Relaxed crystal structures

BiZr4Te3 (Pmmn), relaxed in r2SCAN+rVV10:
{"group": "Pmmn", "origin": 2, "cell": {"a": 5.364, "b": 10.728, "c": 7.151}, "sites": [["Bi", "2a", 0.25, 0.25, 0.1851], ["Zr", "2a", 0.25, 0.25, 0.6286], ["Zr", "2b", 0.25, 0.75, 0.6242], ["Zr", "4e", 0.25, 0.5006, 0.3719], ["Te", "2b", 0.25, 0.75, 0.1997], ["Te", "4e", 0.25, 0.5006, 0.7965]]}

Li7BiTe2 (Immm), relaxed in r2SCAN+rVV10:
{"group": "Immm", "cell": {"a": 4.661, "b": 13.903, "c": 6.549}, "sites": [["Bi", "2a", 0, 0, 0], ["Te", "4g", 0, 0.3416, 0], ["Li", "2c", 0.5, 0.5, 0], ["Li", "4j", 0.5, 0, 0.2184], ["Li", "8l", 0, 0.1716, 0.2318]]}

Sr9Bi2Te6 (P-31m), relaxed in r2SCAN+rVV10:
{"group": "P-31m", "cell": {"a": 8.199, "c": 11.784}, "sites": [["Bi", "2c", "1/3", "2/3", 0], ["Sr", "6k", 0.3615, 0, 0.1739], ["Te", "6k", 0.6768, 0, 0.3368], ["Sr", "1b", 0, 0, 0.5], ["Sr", "2d", "1/3", "2/3", 0.5]]}

K7BiTe2 (Immm), relaxed in r2SCAN+rVV10:
{"group": "Immm", "cell": {"a": 5.853, "b": 17.286, "c": 8.365}, "sites": [["Bi", "2a", 0, 0, 0], ["Te", "4g", 0, 0.3466, 0], ["K", "2c", 0.5, 0.5, 0], ["K", "4j", 0.5, 0, 0.2192], ["K", "8l", 0, 0.1751, 0.2338]]}

La3BiTe3 (R3c), relaxed in r2SCAN+rVV10:
{"group": "R3c", "cell": {"a": 13.701, "c": 8.441}, "sites": [["La", "18b", 0.8355, 0.0413, 0.4167], ["Bi", "6a", 0, 0, 0.1556], ["Te", "18b", 0.8844, 0.2672, 0.6155]]}

Sr5Bi2Te2 (Cmce), relaxed in r2SCAN+rVV10:
{"group": "Cmce", "cell": {"a": 16.679, "b": 8.88, "c": 8.901}, "sites": [["Sr", "4a", 0, 0, 0], ["Sr", "16g", 0.1404, 0.1615, 0.3431], ["Bi", "8d", 0.1984, 0, 0], ["Te", "8f", 0, 0.1512, 0.6515]]}

Ba5Bi2Te2 (P21/c), relaxed in r2SCAN+rVV10:
{"group": "P2_1/c", "cell": {"a": 9.573, "b": 9.654, "c": 8.989, "beta": 112.41}, "sites": [["Ba", "2a", 0, 0, 0], ["Ba", "4e", 0.2414, 0.3658, 0.2296], ["Ba", "4e", 0.6438, 0.29, 0.047], ["Bi", "4e", 0.4028, 0.0473, 0.1791], ["Te", "4e", 0.0287, 0.6722, 0.1635]]}
